Relaxed crystal structures

KMgN (P4/nmm), relaxed in HSE06:
{"group": "P4/nmm", "origin": 2, "cell": {"a": 3.862, "c": 6.498}, "sites": [["K", "2c", 0.25, 0.25, 0.3699], ["Mg", "2a", 0.75, 0.25, 0], ["N", "2c", 0.25, 0.25, 0.8495]]}

KMgBi (P4/nmm), relaxed in HSE06:
{"group": "P4/nmm", "origin": 2, "cell": {"a": 4.618, "c": 8.902}, "sites": [["Mg", "2c", 0.25, 0.25, 0.3807], ["K", "2a", 0.75, 0.25, 0], ["Bi", "2c", 0.25, 0.25, 0.704]]}
